Relaxed structures: Fm-3m BaO(100) on Fm-3m CaS(100)

5 cells of BaO(100) on 5 of CaS(100), with [03-1] along [01-3]; the film is strained by +3.0% and +3.0% in the plane and −1.6% along its normal. The learned potential PET-MAD placed the film on the substrate, for up to three pairs of terminations. DFT then relaxed up to 6 Å on each side of the interface, with the rest of the substrate held and the rest of the film rigid, and the same atoms of each slab alone.

The interface (35 Ba, 35 Ca, 35 O and 35 S atoms), relaxed in r2SCAN+rVV10:
140
Lattice="4.0193 8.0386 0 -8.0386 4.0193 0 0 0 50.4" pbc="T T F"
S -2.006 2.008 6.933
S -6.026 6.027 6.933
S -2.006 6.027 6.933
S 2.013 6.027 6.933
S -2.006 10.046 6.933
Ca -4.016 4.017 7.015
Ca 0.003 4.017 7.015
Ca -4.016 8.036 7.015
Ca 0.003 8.036 7.015
Ca -4.016 12.055 7.015
S 0 -0.001 9.808
Ca -2.007 2.009 9.773
S -4.019 4.019 9.808
S 0 4.019 9.808
Ca -6.027 6.028 9.773
Ca -2.007 6.028 9.773
Ca 2.012 6.028 9.773
S -4.019 8.038 9.808
S 0 8.038 9.808
Ca -2.007 10.047 9.773
Ca 0 0 12.631
S -2.01 2.01 12.631
Ca -4.019 4.019 12.631
Ca 0 4.019 12.631
S -6.029 6.029 12.631
S -2.01 6.029 12.631
S 2.01 6.029 12.631
Ca -4.019 8.039 12.631
Ca 0 8.039 12.631
S -2.01 10.048 12.631
S 0 0 15.473
Ca -2.01 2.01 15.473
S -4.019 4.019 15.473
S 0 4.019 15.473
Ca -6.029 6.029 15.473
Ca -2.01 6.029 15.473
Ca 2.01 6.029 15.473
S -4.019 8.039 15.473
S 0 8.039 15.473
Ca -2.01 10.048 15.473
Ca 0 0 18.315
S -2.01 2.01 18.315
Ca -4.019 4.019 18.315
Ca 0 4.019 18.315
S -6.029 6.029 18.315
S -2.01 6.029 18.315
S 2.01 6.029 18.315
Ca -4.019 8.039 18.315
Ca 0 8.039 18.315
S -2.01 10.048 18.315
S -4.003 4.012 21.132
S 0.011 4.032 21.133
Ca -2.006 6.029 21.114
S -4.024 8.025 21.133
S -0.01 8.046 21.135
Ca -1.969 1.973 21.177
S -8.035 4.019 21.157
Ca -6.062 5.992 21.176
Ca 2.048 6.066 21.179
Ca -2.044 10.083 21.177
Ca -3.976 4.003 23.854
Ca 0.022 4.057 23.858
Ca -4.032 8 23.859
Ca -0.033 8.057 23.863
S -2.011 2.009 24.048
S -6.024 6.036 24.046
S -2.004 6.029 23.964
S -1.998 10.049 24.048
S 2.016 6.023 24.05
Ca -8.027 4.018 24.503
O -8.016 4.017 26.764
Ba 0.672 2.754 27.249
Ba -1.969 6.03 27.248
Ba 1.302 8.675 27.248
Ba -4.607 9.304 27.25
Ba -5.249 3.395 27.25
O -2.695 3.297 27.438
O 0.752 5.307 27.437
O -4.707 6.742 27.431
O -1.261 8.758 27.428
O 0.457 2.702 29.881
Ba -2.317 3.248 29.933
O -5.303 3.603 29.876
Ba 0.817 5.678 29.933
Ba -4.752 6.385 29.933
O 1.349 8.46 29.88
Ba -1.61 8.818 29.933
O -4.401 9.354 29.875
Ba -8.001 4.022 29.974
O -1.972 6.032 29.964
Ba 0.442 2.815 32.646
O -2.372 3.217 32.646
Ba -5.185 3.619 32.646
O -7.999 4.021 32.646
O 0.843 5.629 32.646
Ba -1.97 6.031 32.646
O -4.784 6.433 32.646
Ba 1.245 8.442 32.646
O -1.568 8.844 32.646
Ba -4.382 9.246 32.646
O 0.442 2.815 35.359
Ba -2.372 3.217 35.359
O -5.185 3.619 35.359
Ba -7.999 4.021 35.359
Ba 0.843 5.629 35.359
O -1.97 6.031 35.359
Ba -4.784 6.433 35.359
O 1.245 8.442 35.359
Ba -1.568 8.844 35.359
O -4.382 9.246 35.359
Ba 0.442 2.815 38.072
O -2.372 3.217 38.072
Ba -5.185 3.619 38.072
O -7.999 4.021 38.072
O 0.843 5.629 38.072
Ba -1.97 6.031 38.072
O -4.784 6.433 38.072
Ba 1.245 8.442 38.072
O -1.568 8.844 38.072
Ba -4.382 9.246 38.072
Ba -2.369 3.22 40.802
Ba -7.996 4.024 40.802
Ba 0.847 5.632 40.802
Ba -4.78 6.436 40.802
Ba -1.565 8.848 40.802
O 0.423 2.811 40.859
O -5.204 3.614 40.859
O -1.989 6.026 40.859
O 1.227 8.438 40.859
O -4.4 9.241 40.859
O -2.38 3.196 43.352
O 0.835 5.608 43.352
O -4.792 6.412 43.352
O -1.576 8.823 43.352
O -3.988 12.039 43.352
Ba 0.439 2.811 43.465
Ba -5.189 3.615 43.465
Ba -1.973 6.027 43.465
Ba 1.242 8.438 43.465
Ba -4.385 9.242 43.465

The strained slab of Fm-3m BaO(100) alone (35 Ba and 35 O atoms), relaxed in r2SCAN+rVV10:
70
Lattice="4.0193 8.0386 0 -8.0386 4.0193 0 0 0 30.24" pbc="T T F"
Ba 0.479 2.839 7.032
Ba -5.147 3.644 7.031
Ba -1.933 6.054 7.031
Ba 1.282 8.466 7.031
Ba -4.344 9.269 7.032
O -2.523 3.093 7.147
O 0.693 5.505 7.147
O -4.934 6.308 7.147
O 3.91 7.917 7.148
O -1.718 8.719 7.147
O 0.445 2.811 9.627
O -5.184 3.614 9.627
O -1.968 6.026 9.628
O 1.248 8.439 9.627
O -4.38 9.241 9.627
Ba -2.345 3.234 9.691
Ba -7.971 4.039 9.69
Ba 0.871 5.646 9.69
Ba -4.757 6.45 9.691
Ba -1.54 8.862 9.69
Ba 0.449 2.818 12.413
O -2.365 3.22 12.413
Ba -5.178 3.622 12.413
O -7.992 4.024 12.413
O 0.851 5.631 12.413
Ba -1.963 6.033 12.413
O -4.776 6.435 12.413
Ba 1.253 8.445 12.413
O -1.561 8.847 12.413
Ba -4.375 9.249 12.413
O 0.449 2.818 15.126
Ba -2.365 3.22 15.126
O -5.178 3.622 15.126
Ba -7.992 4.024 15.126
Ba 0.851 5.631 15.126
O -1.963 6.033 15.126
Ba -4.776 6.435 15.126
O 1.253 8.445 15.126
Ba -1.561 8.847 15.126
O -4.375 9.249 15.126
Ba 0.449 2.818 17.838
O -2.365 3.22 17.838
Ba -5.178 3.622 17.838
O -7.992 4.024 17.838
O 0.851 5.631 17.838
Ba -1.963 6.033 17.838
O -4.776 6.435 17.838
Ba 1.253 8.445 17.838
O -1.561 8.847 17.838
Ba -4.375 9.249 17.838
O 0.43 2.813 20.625
Ba -2.362 3.223 20.569
O -5.197 3.617 20.625
Ba -7.989 4.027 20.569
Ba 0.854 5.635 20.569
O -1.982 6.029 20.625
Ba -4.773 6.439 20.569
O 1.234 8.44 20.625
Ba -1.558 8.85 20.569
O -4.393 9.244 20.625
O -2.373 3.199 23.118
O -8 4.003 23.118
O 0.843 5.611 23.118
O -4.785 6.414 23.118
O -1.569 8.826 23.118
Ba 0.446 2.814 23.231
Ba -5.181 3.618 23.231
Ba -1.966 6.029 23.231
Ba 1.249 8.441 23.231
Ba -4.378 9.245 23.231
